Relaxed structures: P63mc MgTe(10-10) on Pmn21 Cu3PSe4(010)

4 cells of MgTe(10-10) on 3 of Cu3PSe4(010), with [0001] along [100]; the film is strained by +4.7% and +2.7% in the plane and −3.5% along its normal. The learned potential PET-MAD placed the film on the substrate, for up to three pairs of terminations. DFT then relaxed up to 6 Å on each side of the interface, with the rest of the substrate held and the rest of the film rigid, and the same atoms of each slab alone.

The interface (72 Cu, 40 Mg, 24 P, 96 Se and 40 Te atoms), relaxed in r2SCAN+rVV10:
272
Lattice="0 7.6379 0 -19.0695 0 0 0 0 57.6" pbc="T T F"
Se -13.374 2.011 7.163
Se -7.018 2.011 7.163
Se -0.661 2.011 7.163
Se -13.383 5.642 7.171
Se -7.027 5.642 7.171
Se -0.67 5.642 7.171
Cu -15.476 1.846 8.092
Cu -9.119 1.846 8.092
Cu -2.763 1.846 8.092
Se -16.755 3.816 8.064
Se -10.398 3.816 8.064
Se -4.042 3.816 8.064
Cu -15.487 5.785 8.093
Cu -9.131 5.785 8.093
Cu -2.774 5.785 8.093
P -19.023 3.826 8.299
P -12.667 3.826 8.299
P -6.31 3.826 8.299
Cu -12.952 0.007 8.456
Cu -6.596 0.007 8.456
Cu -0.239 0.007 8.456
Se -16.771 -0.001 8.657
Se -10.415 -0.001 8.657
Se -4.058 -0.001 8.657
Cu -15.868 3.82 10.316
Cu -9.511 3.82 10.316
Cu -3.155 3.82 10.316
Se -13.462 3.821 10.436
Se -7.106 3.821 10.436
Se -0.749 3.821 10.436
P -15.877 0.001 10.715
Se -13.608 -0.001 10.75
P -9.52 0.001 10.715
Se -7.252 -0.001 10.75
P -3.164 0.001 10.715
Se -0.895 -0.001 10.75
Cu -18.982 1.963 11.645
Cu -12.626 1.963 11.645
Cu -6.269 1.963 11.645
Cu -18.983 5.675 11.649
Cu -12.626 5.675 11.649
Cu -6.27 5.675 11.649
Se -16.613 1.857 11.738
Se -10.257 1.857 11.738
Se -3.9 1.857 11.738
Se -16.613 5.781 11.738
Se -10.257 5.781 11.738
Se -3.9 5.781 11.738
Se -13.435 1.962 13.896
Se -7.079 1.962 13.896
Se -0.722 1.962 13.896
Se -13.435 5.676 13.896
Se -7.079 5.676 13.896
Se -0.722 5.676 13.896
Cu -15.8 1.874 13.995
Cu -9.443 1.874 13.995
Cu -3.087 1.874 13.995
Cu -15.8 5.764 13.995
Cu -9.443 5.764 13.995
Cu -3.087 5.764 13.995
Se -16.782 3.819 14.941
Se -10.425 3.819 14.941
Se -4.069 3.819 14.941
P -19.048 3.819 14.986
P -12.692 3.819 14.986
P -6.335 3.819 14.986
Cu -12.712 0 15.12
Cu -6.355 0 15.12
Cu 0.001 0 15.12
Se -16.67 0 15.179
Se -10.313 0 15.179
Se -3.957 0 15.179
Se -13.491 3.819 17.094
Se -7.135 3.819 17.094
Se -0.778 3.819 17.094
Cu -15.89 3.819 17.153
Cu -9.533 3.819 17.153
Cu -3.177 3.819 17.153
P -15.87 0 17.286
Se -13.604 0 17.332
P -9.513 0 17.286
Se -7.247 0 17.332
P -3.157 0 17.286
Se -0.891 0 17.332
Cu -18.978 1.945 18.277
Cu -12.622 1.945 18.277
Cu -6.265 1.945 18.277
Cu -18.978 5.693 18.277
Cu -12.622 5.693 18.277
Cu -6.265 5.693 18.277
Se -16.613 1.857 18.377
Se -10.257 1.857 18.377
Se -3.9 1.857 18.377
Se -16.613 5.781 18.377
Se -10.257 5.781 18.377
Se -3.9 5.781 18.377
Se -13.435 1.962 20.535
Se -7.079 1.962 20.535
Se -0.722 1.962 20.535
Se -13.435 5.676 20.535
Se -7.079 5.676 20.535
Se -0.722 5.676 20.535
Cu -15.8 1.874 20.634
Cu -9.443 1.874 20.634
Cu -3.087 1.874 20.634
Cu -15.8 5.764 20.634
Cu -9.443 5.764 20.634
Cu -3.087 5.764 20.634
P -19.048 3.819 21.625
Se -16.782 3.819 21.58
P -12.692 3.819 21.625
Se -10.425 3.819 21.58
P -6.335 3.819 21.625
Se -4.069 3.819 21.58
Se -16.67 0 21.818
Cu -12.712 0 21.759
Se -10.313 0 21.818
Cu -6.355 0 21.759
Se -3.957 0 21.818
Cu 0.001 0 21.759
Se -13.491 3.819 23.733
Se -7.135 3.819 23.733
Se -0.778 3.819 23.733
Cu -15.89 3.819 23.791
Cu -9.533 3.819 23.791
Cu -3.177 3.819 23.791
P -15.87 0 23.925
P -9.513 0 23.925
P -3.157 0 23.925
Se -13.604 0 23.971
Se -7.247 0 23.971
Se -0.891 0 23.971
Cu -18.978 1.945 24.916
Cu -12.622 1.945 24.916
Cu -6.265 1.945 24.916
Cu -18.978 5.693 24.916
Cu -12.622 5.693 24.916
Cu -6.265 5.693 24.916
Se -16.613 1.857 25.016
Se -10.257 1.857 25.016
Se -3.9 1.857 25.016
Se -16.613 5.781 25.016
Se -10.257 5.781 25.016
Se -3.9 5.781 25.016
Se -13.409 1.908 27.201
Se -7.05 1.922 27.189
Se -0.693 1.877 27.21
Se -13.402 5.71 27.197
Se -7.037 5.721 27.18
Se -0.704 5.7 27.185
Cu -15.773 1.875 27.258
Cu -9.417 1.901 27.257
Cu -3.06 1.868 27.257
Cu -15.764 5.722 27.253
Cu -9.406 5.741 27.253
Cu -3.07 5.738 27.259
P -19.052 3.789 28.207
Se -16.771 3.8 28.204
P -12.684 3.808 28.238
Se -10.399 3.821 28.233
P -6.323 3.815 28.225
Se -4.047 3.8 28.206
Se -10.263 0.003 28.391
Se -16.673 7.614 28.363
Se -3.891 7.627 28.433
Cu -6.301 7.634 28.534
Cu -19.062 7.568 28.623
Cu -12.66 7.628 28.589
Se -0.776 3.8 30.31
Se -13.531 3.858 30.338
Se -7.179 3.926 30.313
Cu -15.949 3.736 30.437
Cu -3.204 3.703 30.44
P -15.941 0.06 30.482
P -9.488 0.115 30.521
Cu -9.586 3.722 30.472
P -3.148 0 30.578
Se -7.205 0.345 30.742
Se -13.639 0.111 30.784
Cu -12.381 5.822 30.84
Cu -6.127 5.969 30.766
Se -0.833 0.151 30.929
Cu -18.781 5.789 30.959
Cu -12.322 2.019 31.079
Se -3.938 5.744 31.581
Se -16.52 5.8 31.59
Se -10.176 5.836 31.573
Se -16.537 1.818 31.748
Se -3.849 1.778 31.731
Cu -6.118 2.367 31.737
Cu -18.871 2.201 31.833
Se -10.167 1.856 31.862
Mg -0.815 6.397 33.827
Te -0.769 3.561 33.859
Mg -5.47 6.348 33.891
Te -5.747 3.556 34.024
Mg -15.308 6.376 34.088
Te -15.112 3.668 34.222
Mg -10.37 6.424 34.158
Te -10.479 3.68 34.404
Mg -3.225 2.605 35.028
Te -7.884 7.434 35.014
Te -12.843 7.471 35.016
Te -3.15 7.396 35.097
Te -17.647 7.503 35.128
Mg -17.506 2.719 35.232
Mg -8.08 2.622 35.284
Mg -12.842 2.644 35.365
Te -3.236 3.559 37.7
Mg -17.556 6.444 37.74
Mg -3.229 6.403 37.742
Mg -12.788 6.463 37.675
Mg -7.997 6.457 37.688
Te -17.563 3.62 37.862
Te -7.993 3.623 37.876
Te -12.785 3.644 37.952
Te -15.161 7.409 38.914
Te -10.394 7.409 38.914
Te -5.627 7.409 38.914
Te -0.859 7.409 38.914
Mg -15.161 2.612 38.963
Mg -10.394 2.612 38.963
Mg -5.626 2.612 38.963
Mg -0.859 2.612 38.963
Mg -15.161 6.431 41.529
Mg -10.394 6.431 41.529
Mg -5.627 6.431 41.529
Mg -0.859 6.431 41.529
Te -15.161 3.589 41.58
Te -10.394 3.589 41.58
Te -5.626 3.589 41.58
Te -0.859 3.589 41.58
Te -17.545 7.409 42.72
Te -12.778 7.409 42.72
Te -8.01 7.409 42.72
Te -3.243 7.409 42.72
Mg -17.545 2.612 42.769
Mg -12.777 2.612 42.769
Mg -8.01 2.612 42.769
Mg -3.243 2.612 42.769
Mg -17.545 6.431 45.335
Mg -12.778 6.431 45.335
Mg -8.01 6.431 45.335
Mg -3.243 6.431 45.335
Te -17.545 3.589 45.386
Te -12.777 3.589 45.386
Te -8.01 3.589 45.386
Te -3.243 3.589 45.386
Mg -15.163 2.59 46.521
Mg -10.396 2.59 46.521
Mg -5.628 2.59 46.521
Mg -0.861 2.59 46.521
Te -15.161 7.398 46.507
Te -10.394 7.398 46.507
Te -5.626 7.398 46.507
Te -0.859 7.398 46.507
Te -15.161 3.523 49.193
Te -10.393 3.523 49.193
Te -5.626 3.523 49.193
Te -0.859 3.523 49.193
Mg -15.161 6.454 49.187
Mg -10.394 6.454 49.187
Mg -5.627 6.454 49.187
Mg -0.859 6.454 49.187
Mg -17.545 2.147 49.729
Mg -12.778 2.147 49.729
Mg -8.01 2.147 49.729
Mg -3.243 2.147 49.729
Te -17.546 7.211 50.459
Te -12.779 7.211 50.459
Te -8.011 7.211 50.459
Te -3.244 7.211 50.459

The strained slab of P63mc MgTe(10-10) alone (40 Mg and 40 Te atoms), relaxed in r2SCAN+rVV10:
80
Lattice="0 7.6379 0 -19.0695 0 0 0 0 30.24" pbc="T T F"
Te -15.159 3.381 6.81
Te -10.391 3.381 6.81
Te -5.625 3.381 6.808
Te -0.858 3.381 6.81
Mg -15.16 5.951 7.563
Mg -10.392 5.951 7.562
Mg -5.625 5.951 7.561
Mg -0.858 5.95 7.561
Mg -17.543 2.622 8.072
Mg -12.775 2.623 8.073
Mg -8.008 2.622 8.072
Mg -3.241 2.623 8.072
Te -17.544 7.33 8.084
Te -12.775 7.331 8.084
Te -8.007 7.33 8.084
Te -3.24 7.331 8.083
Mg -17.545 6.394 10.748
Mg -12.777 6.394 10.749
Mg -8.01 6.394 10.749
Mg -3.242 6.394 10.748
Te -17.542 3.561 10.76
Te -12.775 3.562 10.761
Te -8.007 3.561 10.76
Te -3.24 3.561 10.761
Mg -15.159 2.603 11.936
Mg -10.391 2.603 11.936
Mg -5.624 2.603 11.936
Mg -0.857 2.603 11.936
Te -15.159 7.4 11.887
Te -10.392 7.4 11.887
Te -5.624 7.4 11.887
Te -0.857 7.4 11.887
Mg -15.159 6.422 14.502
Mg -10.392 6.422 14.502
Mg -5.624 6.422 14.502
Mg -0.857 6.422 14.502
Te -15.159 3.58 14.553
Te -10.391 3.58 14.553
Te -5.624 3.58 14.553
Te -0.857 3.58 14.553
Mg -17.543 2.603 15.742
Mg -12.775 2.603 15.742
Mg -8.008 2.603 15.742
Mg -3.24 2.603 15.742
Te -17.543 7.4 15.693
Te -12.775 7.4 15.693
Te -8.008 7.4 15.693
Te -3.241 7.4 15.693
Mg -17.543 6.422 18.309
Mg -12.775 6.422 18.309
Mg -8.008 6.422 18.309
Mg -3.241 6.422 18.309
Te -17.543 3.58 18.359
Te -12.775 3.58 18.359
Te -8.008 3.58 18.359
Te -3.24 3.58 18.359
Mg -15.161 2.581 19.494
Mg -10.393 2.581 19.494
Mg -5.626 2.581 19.494
Mg -0.859 2.581 19.494
Te -15.159 7.389 19.48
Te -10.391 7.389 19.48
Te -5.624 7.389 19.48
Te -0.857 7.389 19.48
Te -15.159 3.514 22.166
Te -10.391 3.514 22.166
Te -5.624 3.514 22.166
Te -0.856 3.514 22.166
Mg -15.159 6.445 22.16
Mg -10.391 6.445 22.16
Mg -5.624 6.445 22.16
Mg -0.857 6.445 22.16
Mg -17.543 2.137 22.702
Mg -12.775 2.137 22.702
Mg -8.008 2.137 22.702
Mg -3.24 2.137 22.702
Te -17.544 7.202 23.432
Te -12.776 7.202 23.432
Te -8.009 7.202 23.432
Te -3.242 7.202 23.432
